Relaxed surfaces of MnPtFe6CoRh (P4mm)

Miller indices refer to the conventional cell with roughly a = 2.9 Å, c = 14.8 Å. A slab's termination, or an adsorbate's site, needn't be the most stable one. Unless it was free, the lattice is the bulk crystal's, which may come from another functional.

A (001) slab (1 Co, 6 Fe, 1 Mn, 1 Pt and 1 Rh atoms, net moment 24.6 μB), relaxed in r2SCAN with the first 4 atoms held:
10
Lattice="2.9117 0 0 0 2.9117 0 0 0 27.515" pbc="T T F"
Fe 0 0 11.613
Co 1.456 1.456 12.982
Fe 0 0 14.359
Fe 1.456 1.456 15.783
Pt 1.456 1.456 7.27
Fe 0 0 8.75
Fe 1.456 1.456 10.193
Fe 0 0 17.22
Rh 1.456 1.456 18.743
Mn 0 0 20.344

A (001) slab (2 Co, 12 Fe, 2 Mn, 2 Pt and 2 Rh atoms, net moment 49.2 μB), relaxed in r2SCAN with the first 10 atoms held:
20
Lattice="2.9117 0 0 0 5.8235 0 0 0 29.242" pbc="T T F"
Fe 1.456 1.456 11.907
Fe 1.456 4.368 11.907
Fe 0 0 13.34
Fe 0 2.912 13.34
Co 1.456 1.456 14.709
Co 1.456 4.368 14.709
Fe 0 0 16.086
Fe 0 2.912 16.086
Fe 1.456 1.456 17.509
Fe 1.456 4.368 17.509
Mn 0 0 7.308
Pt 1.456 1.49 8.906
Pt 1.456 4.333 8.906
Fe 0 0 10.452
Fe 0 2.912 10.524
Fe 0 0 18.885
Fe 0 2.912 19
Rh 1.456 1.387 20.412
Rh 1.456 4.436 20.412
Mn 0 2.912 21.943

A (105) slab (5 Co, 30 Fe, 5 Mn, 5 Pt and 5 Rh atoms, net moment 122.9 μB), relaxed in r2SCAN with the first 10 atoms held:
50
Lattice="2.9117 0 0 0 20.8332 0 0 0 23.0421" pbc="T T F"
Fe 0 4.357 11.336
Rh 1.456 6.451 11.345
Fe 0 0.282 11.425
Fe 1.456 2.318 11.378
Mn 0 8.634 11.443
Co 1.456 19.114 11.504
Pt 1.456 10.886 11.608
Fe 1.456 15.074 11.629
Fe 0 17.117 11.589
Fe 0 13.071 11.707
Fe 0 8.402 7.15
Rh 1.456 10.503 7.227
Mn 0 12.794 7.17
Fe 1.456 6.293 7.257
Fe 0 4.228 7.35
Fe 0 0.293 7.486
Co 1.456 2.253 7.462
Pt 1.456 15.028 7.503
Fe 0 17.142 7.488
Fe 1.456 19.125 7.49
Rh 1.456 8.484 9.236
Fe 1.456 4.338 9.31
Fe 0 6.393 9.257
Mn 0 10.708 9.32
Fe 0 2.279 9.366
Co 1.456 0.278 9.45
Pt 1.456 12.926 9.514
Fe 1.456 17.12 9.539
Fe 0 19.127 9.513
Fe 0 15.112 9.597
Fe 0 2.315 13.44
Fe 1.456 0.278 13.465
Rh 1.456 4.389 13.466
Fe 0 19.096 13.493
Mn 0 6.574 13.554
Fe 0 15.115 13.643
Co 1.456 17.114 13.562
Pt 1.456 8.871 13.694
Fe 1.456 13.065 13.694
Fe 0 11.032 13.8
Fe 0 0.233 15.5
Rh 1.456 2.275 15.48
Co 1.456 15.124 15.544
Fe 0 17.094 15.527
Fe 1.456 19.095 15.51
Pt 1.456 6.754 15.694
Fe 1.456 11.057 15.737
Fe 0 13.149 15.668
Mn 0 4.516 15.758
Fe 0 8.942 15.858

A (110) slab (6 Co, 36 Fe, 6 Mn, 6 Pt and 6 Rh atoms, net moment 147.3 μB), relaxed in r2SCAN:
60
Lattice="4.1178 0 0 0 14.902 0 0 0 24.6345" pbc="T T F"
Mn 0 0.148 6.885
Fe 0 3.333 7.109
Rh 2.059 13.216 7.098
Pt 2.059 1.844 7.182
Fe 2.059 4.761 7.23
Fe 2.059 10.295 7.242
Fe 0 11.751 7.176
Fe 0 6.181 7.287
Fe 0 8.898 7.292
Co 2.059 7.54 7.389
Mn 2.059 0.017 9.08
Rh 0 13.337 9.136
Pt 0 1.696 9.196
Fe 2.059 3.324 9.226
Fe 0 4.706 9.238
Fe 2.059 11.825 9.194
Fe 2.059 6.153 9.304
Co 0 7.548 9.308
Fe 2.059 8.945 9.307
Fe 0 10.39 9.25
Mn 0 0.012 11.253
Pt 2.059 1.689 11.276
Fe 0 3.3 11.285
Fe 2.059 4.701 11.308
Fe 0 6.152 11.312
Co 2.059 7.553 11.323
Fe 0 8.958 11.312
Fe 2.059 10.408 11.307
Fe 0 11.848 11.275
Rh 2.059 13.337 11.257
Fe 2.059 3.3 13.35
Fe 0 4.701 13.326
Fe 2.059 6.152 13.323
Co 0 7.553 13.312
Fe 2.059 8.958 13.322
Fe 0 10.408 13.327
Mn 2.059 0.012 13.381
Pt 0 1.689 13.358
Fe 2.059 11.848 13.36
Rh 0 13.337 13.377
Fe 0 6.153 15.331
Co 2.059 7.548 15.327
Fe 0 8.945 15.327
Pt 2.059 1.696 15.438
Fe 0 3.324 15.408
Fe 2.059 4.706 15.396
Fe 2.059 10.39 15.384
Fe 0 11.825 15.44
Rh 2.059 13.337 15.499
Mn 0 0.017 15.554
Co 0 7.54 17.245
Fe 2.059 6.181 17.347
Fe 2.059 8.898 17.343
Fe 0 4.761 17.404
Fe 0 10.295 17.392
Pt 0 1.844 17.452
Fe 2.059 3.333 17.526
Fe 2.059 11.751 17.458
Rh 0 13.216 17.536
Mn 2.059 0.148 17.75

A (103) slab (5 Co, 30 Fe, 5 Mn, 5 Pt and 5 Rh atoms, net moment 123.4 μB), relaxed in r2SCAN with the first 19 atoms held:
50
Lattice="2.9117 0 0 0 17.2735 0 0 0 26.6876" pbc="T T F"
Co 1.456 4.307 11.099
Mn 0 12.867 11.054
Rh 1.456 10.725 11.486
Fe 0 2.389 11.663
Fe 0 8.691 11.982
Fe 1.456 0.417 12.194
Fe 1.456 6.722 12.515
Fe 0 15.764 12.753
Fe 0 4.758 13.051
Pt 1.456 13.621 13.184
Co 1.456 2.834 13.611
Mn 0 11.395 13.566
Rh 1.456 9.253 13.998
Fe 0 0.917 14.175
Fe 0 7.219 14.494
Fe 1.456 16.218 14.706
Fe 1.456 5.25 15.027
Fe 0 14.292 15.265
Fe 0 3.286 15.563
Fe 1.456 3.486 7.319
Fe 0 1.475 7.68
Fe 1.456 9.687 7.669
Fe 0 7.655 8.137
Pt 1.456 16.682 8.186
Mn 0 14.431 8.395
Co 1.456 5.742 8.656
Rh 1.456 12.224 8.971
Fe 0 3.844 9.198
Fe 0 10.203 9.488
Fe 1.456 1.893 9.675
Fe 1.456 8.203 10.018
Fe 0 17.22 10.207
Fe 0 6.22 10.548
Pt 1.456 15.065 10.638
Pt 1.456 12.178 15.72
Co 1.456 1.37 16.107
Mn 0 9.913 16.119
Rh 1.456 7.77 16.562
Fe 0 16.71 16.642
Fe 0 5.75 17.026
Fe 1.456 14.679 17.222
Fe 1.456 3.756 17.52
Fe 0 12.707 17.872
Fe 0 1.805 18.055
Pt 1.456 10.539 18.167
Co 1.456 17.159 18.486
Mn 0 8.396 18.761
Rh 1.456 6.139 19.026
Fe 0 15.328 19.023
Fe 0 4.143 19.388
